Relaxed crystal structures

ZnSnN2 (I-42d), relaxed in r2SCAN+rVV10:
{"group": "I-42d", "cell": {"a": 4.734, "c": 9.561}, "sites": [["Zn", "4a", 0, 0, 0], ["Sn", "4b", 0, 0, 0.5], ["N", "8d", 0.2462, 0.25, 0.125]]}

Zn2HfSnN4 (I-4), relaxed in r2SCAN+rVV10:
{"group": "I-4", "cell": {"a": 4.714, "c": 9.631}, "sites": [["Hf", "2a", 0, 0, 0], ["Sn", "2c", 0, 0.5, 0.25], ["Zn", "2b", 0, 0, 0.5], ["Zn", "2d", 0, 0.5, 0.75], ["N", "8g", 0.2506, 0.249, 0.1243]]}

Mg2HfSnN4 (I-4), relaxed in r2SCAN+rVV10:
{"group": "I-4", "cell": {"a": 4.812, "c": 9.593}, "sites": [["Hf", "2a", 0, 0, 0], ["Sn", "2c", 0, 0.5, 0.25], ["Mg", "2b", 0, 0, 0.5], ["Mg", "2d", 0, 0.5, 0.75], ["N", "8g", 0.2431, 0.2485, 0.1236]]}

ZnMnSn2N4 (I-4), relaxed in r2SCAN+rVV10:
{"group": "I-4", "cell": {"a": 4.786, "c": 9.582}, "sites": [["Mn", "2a", 0, 0, 0], ["Zn", "2c", 0, 0.5, 0.25], ["Sn", "2b", 0, 0, 0.5], ["Sn", "2d", 0, 0.5, 0.75], ["N", "8g", 0.2503, 0.2533, 0.1264]]}

Zn3SnGe2Sb2Te2 (I-4m2), relaxed in r2SCAN+rVV10:
{"group": "I-4m2", "cell": {"a": 4.324, "c": 30.291}, "sites": [["Sn", "2a", 0, 0, 0], ["Ge", "4f", 0, 0.5, 0.05], ["Sb", "4e", 0, 0, 0.6021], ["Zn", "4f", 0, 0.5, 0.6493], ["Te", "4e", 0, 0, 0.1999], ["Zn", "2c", 0, 0.5, 0.25]]}

Zn7Al2Sn2GeTe8 (P-4m2), relaxed in r2SCAN+rVV10:
{"group": "P-4m2", "cell": {"a": 4.357, "c": 30.406}, "sites": [["Ge", "1a", 0, 0, 0], ["Sn", "2g", 0, 0.5, 0.0501], ["Al", "2f", 0.5, 0.5, 0.0972], ["Te", "2g", 0, 0.5, 0.8475], ["Zn", "2e", 0, 0, 0.2023], ["Te", "2g", 0, 0.5, 0.2519], ["Zn", "2f", 0.5, 0.5, 0.3016], ["Te", "2g", 0, 0.5, 0.6488], ["Zn", "2e", 0, 0, 0.4008], ["Te", "2g", 0, 0.5, 0.4504], ["Zn", "1c", 0.5, 0.5, 0.5]]}

Zn11Sn3Ge4Sb2Te10 (I-4m2), relaxed in r2SCAN+rVV10:
{"group": "I-4m2", "cell": {"a": 4.312, "c": 91.043}, "sites": [["Sn", "2a", 0, 0, 0], ["Ge", "4f", 0, 0.5, 0.0168], ["Sn", "4e", 0, 0, 0.5335], ["Ge", "4f", 0, 0.5, 0.5502], ["Sb", "4e", 0, 0, 0.0676], ["Zn", "4f", 0, 0.5, 0.0833], ["Te", "4e", 0, 0, 0.6002], ["Zn", "4f", 0, 0.5, 0.6169], ["Te", "4e", 0, 0, 0.1335], ["Zn", "4f", 0, 0.5, 0.1501], ["Te", "4e", 0, 0, 0.6668], ["Zn", "4f", 0, 0.5, 0.6834], ["Te", "4e", 0, 0, 0.2001], ["Zn", "4f", 0, 0.5, 0.2167], ["Te", "4e", 0, 0, 0.7333], ["Zn", "2d", 0, 0.5, 0.75]]}

Zn11Sn3Ge4Sb2Te10 (I-4m2), relaxed in PBEsol:
{"group": "I-4m2", "cell": {"a": 4.304, "c": 91.017}, "sites": [["Sn", "2a", 0, 0, 0], ["Ge", "4f", 0, 0.5, 0.0169], ["Sn", "4e", 0, 0, 0.5337], ["Ge", "4f", 0, 0.5, 0.5506], ["Sb", "4e", 0, 0, 0.068], ["Zn", "4f", 0, 0.5, 0.0838], ["Te", "4e", 0, 0, 0.6005], ["Zn", "4f", 0, 0.5, 0.6172], ["Te", "4e", 0, 0, 0.1338], ["Zn", "4f", 0, 0.5, 0.1504], ["Te", "4e", 0, 0, 0.667], ["Zn", "4f", 0, 0.5, 0.6836], ["Te", "4e", 0, 0, 0.2002], ["Zn", "4f", 0, 0.5, 0.2168], ["Te", "4e", 0, 0, 0.7334], ["Zn", "2d", 0, 0.5, 0.75]]}

ZnSnN2 (I-42d), relaxed in PBEsol:
{"group": "I-42d", "cell": {"a": 4.733, "c": 9.564}, "sites": [["Zn", "4a", 0, 0, 0], ["Sn", "4b", 0, 0, 0.5], ["N", "8d", 0.2442, 0.25, 0.125]]}

Zn11Sn3Ge4Sb2Te10 (P3m1), relaxed in r2SCAN+rVV10:
{"group": "P3m1", "cell": {"a": 4.308, "c": 52.77}, "sites": [["Zn", "1a", 0, 0, 0], ["Te", "1b", "1/3", "2/3", 0.0166], ["Zn", "1b", "1/3", "2/3", 0.0669], ["Te", "1c", "2/3", "1/3", 0.0832], ["Zn", "1c", "2/3", "1/3", 0.1335], ["Te", "1a", 0, 0, 0.1499], ["Zn", "1a", 0, 0, 0.2001], ["Te", "1b", "1/3", "2/3", 0.2165], ["Zn", "1b", "1/3", "2/3", 0.2667], ["Te", "1c", "2/3", "1/3", 0.2831], ["Zn", "1c", "2/3", "1/3", 0.3333], ["Te", "1a", 0, 0, 0.3496], ["Zn", "1a", 0, 0, 0.3998], ["Te", "1b", "1/3", "2/3", 0.4162], ["Zn", "1b", "1/3", "2/3", 0.4664], ["Te", "1c", "2/3", "1/3", 0.4827], ["Zn", "1c", "2/3", "1/3", 0.5329], ["Te", "1a", 0, 0, 0.5492], ["Zn", "1a", 0, 0, 0.5994], ["Te", "1b", "1/3", "2/3", 0.616], ["Zn", "1b", "1/3", "2/3", 0.6667], ["Sb", "1c", "2/3", "1/3", 0.6804], ["Sn", "1c", "2/3", "1/3", 0.733], ["Ge", "1a", 0, 0, 0.7501], ["Sn", "1a", 0, 0, 0.8001], ["Ge", "1b", "1/3", "2/3", 0.8169], ["Sn", "1b", "1/3", "2/3", 0.867], ["Ge", "1c", "2/3", "1/3", 0.8836], ["Ge", "1c", "2/3", "1/3", 0.9301], ["Sb", "1a", 0, 0, 0.9498]]}
